Relaxed structures: AuSn with Ni on 2 of 10 Au sites

The cell and atoms relaxed within their starting symmetry. The learned potential PET-MAD chose the sites of any additives.

The crystal (Au8Ni2Sn10), relaxed in r2SCAN:
{"group": "P-1", "cell": {"a": 6.944, "b": 7.35, "c": 9.226, "alpha": 113.4, "beta": 92.48, "gamma": 90.22}, "sites": [["Au", "1a", 0, 0, 0], ["Au", "1e", 0.5, 0.5, 0], ["Au", "2i", 0.1968, 0.5907, 0.2102], ["Au", "2i", 0.3059, 0.9, 0.8016], ["Au", "2i", 0.3942, 0.1968, 0.406], ["Ni", "2i", 0.1016, 0.2993, 0.6008], ["Sn", "2i", 0.0368, 0.3337, 0.327], ["Sn", "2i", 0.1487, 0.2846, 0.8842], ["Sn", "2i", 0.2182, 0.9249, 0.5053], ["Sn", "2i", 0.343, 0.882, 0.1045], ["Sn", "2i", 0.432, 0.5086, 0.6974]]}
